Relaxed crystal structures

SrPbO2 (P21/m), relaxed in r2SCAN:
{"group": "P2_1/m", "cell": {"a": 6.502, "b": 3.54, "c": 7.3, "beta": 101.63}, "sites": [["Sr", "2e", 0.2461, 0.25, 0.4347], ["Pb", "2e", 0.7608, 0.25, 0.1355], ["O", "2e", 0.0386, 0.25, 0.7148], ["O", "2e", 0.5913, 0.25, 0.3554]]}

SrPbO2 (C2/c), relaxed in r2SCAN:
{"group": "C2/c", "cell": {"a": 7.65, "b": 7.339, "c": 6.349, "beta": 126.97}, "sites": [["Sr", "4e", 0, 0.6298, 0.25], ["Pb", "4e", 0, 0.1241, 0.25], ["O", "8f", 0.78, 0.9167, 0.231]]}
